Relaxed crystal structures

GaNb3O9 (Pmc21), relaxed in HSE06:
{"group": "Pmc2_1", "cell": {"a": 8.633, "b": 4.857, "c": 7.465}, "sites": [["Ga", "2a", 0, 0.0286, 0], ["Nb", "2b", 0.5, 0.0113, 0.1906], ["Nb", "4c", 0.1911, 0.4885, 0.7612], ["O", "2a", 0, 0.2448, 0.3117], ["O", "2a", 0, 0.2559, 0.669], ["O", "2b", 0.5, 0.1479, 0.973], ["O", "4c", 0.1574, 0.3061, 0.9912], ["O", "4c", 0.3245, 0.2386, 0.6591], ["O", "4c", 0.3378, 0.2562, 0.3016]]}

NbBO4 (I41/amd), relaxed in HSE06:
{"group": "I4_1/amd", "origin": 2, "cell": {"a": 6.221, "c": 5.443}, "sites": [["Nb", "4a", 0, 0.75, 0.125], ["B", "4b", 0, 0.25, 0.375], ["O", "16h", 0, 0.0722, 0.1989]]}

KNbO3 (R3m), relaxed in HSE06:
{"group": "R3m", "cell": {"a": 5.671, "c": 6.982}, "sites": [["K", "3a", 0, 0, 0], ["Nb", "3a", 0, 0, 0.5137], ["O", "9b", 0.1685, 0.337, 0.3152]]}

K2TaNbO6 (P4mm), relaxed in HSE06:
{"group": "P4mm", "cell": {"a": 5.616, "c": 4.058}, "sites": [["K", "2c", 0.5, 0, 0], ["Nb", "1a", 0, 0, 0.52], ["Ta", "1b", 0.5, 0.5, 0.5092], ["O", "1a", 0, 0, 0.9714], ["O", "1b", 0.5, 0.5, 0.9757], ["O", "4d", 0.2498, 0.2498, 0.4792]]}

K2TaNbO6 (Pm), no spin, relaxed in HSE06:
{"group": "Pm", "cell": {"a": 4.01, "b": 5.649, "c": 5.658, "beta": 90.15}, "sites": [["K", "1a", 0, 0, 0], ["K", "1b", 0.0001, 0.5, 0.4981], ["Ta", "1a", 0.5023, 0, 0.4903], ["Nb", "1b", 0.5187, 0.5, 0.9891], ["O", "1a", 0.9859, 0, 0.5111], ["O", "1b", 0.9812, 0.5, 0.0095], ["O", "2c", 0.4869, 0.249, 0.2619], ["O", "2c", 0.4871, 0.2514, 0.7623]]}

RbNbO3 (P4mm), relaxed in HSE06:
{"group": "P4mm", "cell": {"a": 3.804, "c": 5.714}, "sites": [["Rb", "1a", 0, 0, 0], ["Nb", "1b", 0.5, 0.5, 0.4847], ["O", "1b", 0.5, 0.5, 0.7938], ["O", "2c", 0.5, 0, 0.3947]]}

CsNbO3 (P4mm), relaxed in HSE06:
{"group": "P4mm", "cell": {"a": 3.814, "c": 6.221}, "sites": [["Cs", "1a", 0, 0, 0], ["Nb", "1b", 0.5, 0.5, 0.4845], ["O", "1b", 0.5, 0.5, 0.7683], ["O", "2c", 0.5, 0, 0.401]]}

RbKNb2O6 (P4mm), relaxed in r2SCAN:
{"group": "P4mm", "cell": {"a": 5.64, "c": 4.201}, "sites": [["K", "1a", 0, 0, 0.01], ["Rb", "1b", 0.5, 0.5, 0.0038], ["Nb", "2c", 0.5, 0, 0.5282], ["O", "2c", 0.5, 0, 0.9631], ["O", "4d", 0.2483, 0.2483, 0.4789]]}

RbKNb2O6 (P4/mmm), relaxed in r2SCAN:
{"group": "P4/mmm", "cell": {"a": 3.785, "c": 11.672}, "sites": [["K", "1a", 0, 0, 0], ["Rb", "1b", 0, 0, 0.5], ["Nb", "2h", 0.5, 0.5, 0.2183], ["O", "2h", 0.5, 0.5, 0.3698], ["O", "4i", 0, 0.5, 0.1687]]}

K3TaNb2O9 (Cmm2), relaxed in HSE06:
{"group": "Cmm2", "cell": {"a": 5.608, "b": 16.828, "c": 4.084}, "sites": [["K", "2b", 0, 0.5, 0], ["K", "4e", 0, 0.1666, 0.0014], ["Ta", "2a", 0, 0, 0.5114], ["Nb", "4e", 0, 0.3332, 0.5203], ["O", "2a", 0, 0, 0.9721], ["O", "4e", 0, 0.3332, 0.9673], ["O", "8f", 0.2502, 0.0834, 0.4769], ["O", "4c", 0.25, 0.25, 0.4763]]}

K3TaNb2O9 (P3m1), relaxed in HSE06:
{"group": "P3m1", "cell": {"a": 5.657, "c": 6.953}, "sites": [["K", "1a", 0, 0, 0], ["K", "1c", "2/3", "1/3", 0.3354], ["K", "1b", "1/3", "2/3", 0.6698], ["Ta", "1a", 0, 0, 0.5119], ["Nb", "1c", "2/3", "1/3", 0.8465], ["Nb", "1b", "1/3", "2/3", 0.1799], ["O", "3d", 0.1679, 0.8321, 0.3197], ["O", "3d", 0.8343, 0.1657, 0.6533], ["O", "3d", 0.5015, 0.4985, 0.987]]}

K3TaNb2O9 (P-3), relaxed in HSE06:
{"group": "P-3", "cell": {"a": 5.437, "c": 17.905}, "sites": [["K", "2c", 0, 0, 0.3608], ["K", "2d", "1/3", "2/3", 0.028], ["K", "2d", "1/3", "2/3", 0.3046], ["Ta", "2d", "1/3", "2/3", 0.5082], ["Nb", "2c", 0, 0, 0.1544], ["Nb", "2d", "1/3", "2/3", 0.8218], ["O", "6g", 0.3275, 0.0863, 0.2305], ["O", "6g", 0.9939, 0.4167, 0.564], ["O", "6g", 0.6608, 0.7532, 0.8978]]}

K2TaNbO6 (Amm2), relaxed in HSE06:
{"group": "Amm2", "cell": {"a": 7.934, "b": 5.676, "c": 5.694}, "sites": [["K", "4c", 0.2502, 0, 0], ["Nb", "2a", 0, 0, 0.5175], ["Ta", "2b", 0.5, 0, 0.5059], ["O", "4c", 0.2498, 0, 0.4833], ["O", "4d", 0, 0.2534, 0.232], ["O", "4e", 0.5, 0.252, 0.2354]]}

K2TaNbO6 (R3), relaxed in HSE06:
{"group": "R3", "cell": {"a": 5.436, "c": 17.922}, "sites": [["K", "3a", 0, 0, 0.361], ["K", "3a", 0, 0, 0.6382], ["Nb", "3a", 0, 0, 0.1567], ["Ta", "3a", 0, 0, 0.8434], ["O", "9b", 0.3268, 0.085, 0.231], ["O", "9b", 0.6724, 0.9149, 0.7696]]}
